Relaxed structures from a DFT study of W on an inner site of N in free-standing monolayer WSi2N4

They can include metastable forms and reference structures, such as a clean host or a free molecule. Learned potentials proposed many of the starting structures, and made any amorphous part.

A slab (N143Si72W37, charge -2, net moment 3 μB), relaxed in rev-vdW-DF2:
252
Lattice="17.4433 0 0 -8.7216 15.1063 0 0 0 23" pbc="T T F"
N 1.455 0.839 7.412
N 4.365 0.837 7.396
N 7.27 0.838 7.402
N 10.174 0.838 7.402
N 13.078 0.837 7.396
N 15.989 0.839 7.412
N 0 3.358 7.412
N 2.906 3.356 7.412
N 5.814 3.356 7.404
N 8.722 3.356 7.404
N 11.629 3.356 7.405
N 14.537 3.356 7.412
N -1.453 5.88 7.396
N 1.453 5.88 7.396
N 4.36 5.875 7.404
N 7.268 5.874 7.403
N 10.176 5.874 7.403
N 13.083 5.875 7.404
N -2.907 8.394 7.401
N 0 8.396 7.401
N 2.907 8.394 7.402
N 5.814 8.393 7.404
N 8.722 8.393 7.403
N 11.629 8.393 7.403
N -4.359 10.91 7.401
N -1.453 10.911 7.401
N 1.453 10.911 7.401
N 4.359 10.91 7.402
N 7.268 10.911 7.404
N 10.176 10.911 7.404
N -5.81 13.426 7.396
N -2.904 13.426 7.401
N 0 13.427 7.401
N 2.904 13.426 7.401
N 5.81 13.426 7.396
N 8.722 13.429 7.412
Si 0 1.679 7.944
Si 2.906 1.675 7.929
Si 5.812 1.675 7.913
Si 8.722 1.677 7.913
Si 11.631 1.675 7.913
Si 14.537 1.675 7.929
Si -1.45 4.197 7.929
Si 1.45 4.197 7.929
Si 4.356 4.193 7.919
Si 7.266 4.194 7.914
Si 10.177 4.194 7.914
Si 13.087 4.193 7.919
Si -2.903 6.713 7.912
Si 0 6.714 7.912
Si 2.903 6.713 7.913
Si 5.812 6.713 7.913
Si 8.722 6.714 7.912
Si 11.631 6.713 7.913
Si -4.359 9.233 7.912
Si -1.453 9.232 7.912
Si 1.453 9.232 7.912
Si 4.359 9.233 7.912
Si 7.268 9.234 7.913
Si 10.176 9.234 7.913
Si -2.906 11.75 7.912
Si 0 11.749 7.912
Si 2.906 11.75 7.912
Si -5.813 11.753 7.912
Si 5.813 11.753 7.913
Si 8.722 11.755 7.919
Si -7.265 14.27 7.929
Si -4.361 14.267 7.912
Si -1.454 14.266 7.912
Si 1.454 14.266 7.913
Si 4.361 14.267 7.913
Si 7.265 14.27 7.929
N 0 1.679 9.671
N 2.936 1.651 9.654
N 5.822 1.675 9.651
N 8.722 1.676 9.651
N 11.621 1.675 9.651
N 14.507 1.651 9.655
N -1.444 4.235 9.654
N 1.444 4.235 9.654
N 4.363 4.197 9.655
N 7.269 4.196 9.652
N 10.175 4.196 9.652
N 13.08 4.197 9.655
N -2.908 6.722 9.651
N 0 6.727 9.651
N 2.908 6.722 9.651
N 5.815 6.715 9.652
N 8.722 6.714 9.651
N 11.629 6.715 9.652
N -4.359 9.233 9.651
N -1.453 9.237 9.651
N 1.453 9.237 9.651
N 4.359 9.233 9.651
N 7.268 9.231 9.652
N 10.176 9.231 9.651
N -5.808 11.745 9.651
N -2.902 11.748 9.651
N 0 11.749 9.651
N 2.903 11.748 9.651
N 5.808 11.745 9.651
N 8.722 11.747 9.655
N -7.23 14.256 9.654
N -4.349 14.26 9.651
N -1.45 14.264 9.651
N 1.45 14.264 9.652
N 4.349 14.26 9.652
N 7.23 14.256 9.655
W 1.465 2.524 10.91
W 4.369 2.513 10.907
W 7.27 2.516 10.905
W 10.173 2.516 10.905
W 13.074 2.513 10.907
W 15.978 2.524 10.909
W -2.907 5.045 10.907
W 2.907 5.045 10.907
W 5.814 5.035 10.906
W 8.722 5.035 10.904
W 11.629 5.035 10.906
W 0 5.051 10.91
W -4.361 7.556 10.905
W -1.454 7.56 10.907
W 1.454 7.56 10.907
W 4.361 7.556 10.905
W 7.268 7.553 10.904
W 10.175 7.553 10.904
W -5.812 10.07 10.905
W -2.905 10.072 10.906
W 0 10.073 10.907
W 2.905 10.072 10.907
W 5.812 10.07 10.905
W 8.722 10.071 10.906
W -7.26 12.584 10.907
W -4.355 12.585 10.907
W -1.451 12.587 10.907
W 1.451 12.587 10.907
W 4.354 12.585 10.907
W 7.26 12.584 10.907
W -5.801 15.099 10.91
W -2.901 15.103 10.907
W 0 15.104 10.907
W 2.901 15.103 10.907
W 5.801 15.098 10.911
W 8.722 15.093 10.909
N 2.931 1.667 12.168
N 5.825 1.676 12.16
N 8.722 1.678 12.16
N 11.619 1.676 12.16
N 14.512 1.666 12.169
N -1.455 4.223 12.168
N 1.455 4.223 12.168
N 4.363 4.198 12.16
N 7.27 4.197 12.158
N 10.173 4.197 12.158
N 13.08 4.198 12.16
N -2.91 6.724 12.16
N 0 6.728 12.163
N 2.91 6.724 12.16
N 5.816 6.715 12.157
N 8.722 6.714 12.157
N 11.628 6.715 12.157
N -4.36 9.232 12.159
N -1.453 9.236 12.162
N 1.453 9.236 12.162
N 4.36 9.232 12.159
N 7.268 9.23 12.157
N 10.176 9.23 12.157
N -5.807 11.742 12.16
N -2.903 11.747 12.162
N 0 11.749 12.163
N 2.903 11.747 12.162
N 5.808 11.742 12.16
N 8.722 11.747 12.16
N -7.246 14.252 12.168
N -4.349 14.26 12.163
N -1.45 14.264 12.162
N 1.45 14.264 12.163
N 4.349 14.26 12.164
N 7.246 14.253 12.169
W -0.003 1.678 12.966
Si 2.884 1.682 13.908
Si 5.811 1.675 13.9
Si 8.722 1.676 13.9
Si 11.633 1.675 13.901
Si 14.56 1.682 13.909
Si -1.445 4.174 13.908
Si 1.445 4.174 13.908
Si 4.357 4.194 13.901
Si 7.266 4.194 13.897
Si 10.177 4.194 13.897
Si 13.086 4.194 13.901
Si -2.902 6.712 13.9
Si 0 6.705 13.906
Si 2.902 6.712 13.9
Si 5.812 6.714 13.897
Si 8.722 6.714 13.897
Si 11.631 6.714 13.897
Si -4.359 9.233 13.899
Si -1.452 9.23 13.903
Si 1.452 9.23 13.903
Si 4.359 9.233 13.9
Si 7.267 9.234 13.897
Si 10.176 9.234 13.897
Si 0 11.749 13.904
Si -5.814 11.754 13.9
Si -2.908 11.751 13.903
Si 2.908 11.751 13.904
Si 5.814 11.754 13.9
Si 8.722 11.754 13.9
Si -7.283 14.286 13.908
Si -4.369 14.272 13.906
Si -1.456 14.267 13.904
Si 1.455 14.267 13.904
Si 4.369 14.272 13.907
Si 7.283 14.286 13.909
N 4.367 0.842 14.411
N 7.271 0.839 14.409
N 10.172 0.839 14.409
N 13.076 0.842 14.411
N 2.915 3.361 14.427
N 5.817 3.357 14.406
N 8.722 3.357 14.406
N 11.626 3.357 14.406
N 14.528 3.362 14.428
N -1.459 5.879 14.41
N 1.459 5.879 14.411
N 4.362 5.877 14.406
N 7.268 5.875 14.404
N 10.175 5.875 14.404
N 13.081 5.877 14.406
N -2.908 8.395 14.409
N 0 8.393 14.412
N 2.908 8.395 14.409
N 5.815 8.392 14.405
N 8.722 8.392 14.404
N 11.629 8.392 14.405
N -4.359 10.908 14.409
N -1.453 10.91 14.411
N 1.453 10.91 14.411
N 4.359 10.908 14.409
N 7.267 10.907 14.406
N 10.176 10.907 14.406
N -5.814 13.421 14.411
N -2.906 13.427 14.412
N 0 13.427 14.411
N 2.906 13.427 14.412
N 5.814 13.421 14.411
N 8.722 13.419 14.427
N 1.479 0.825 14.515
N 15.963 0.824 14.519
N 0 3.386 14.517
Si 0.001 1.679 15.604
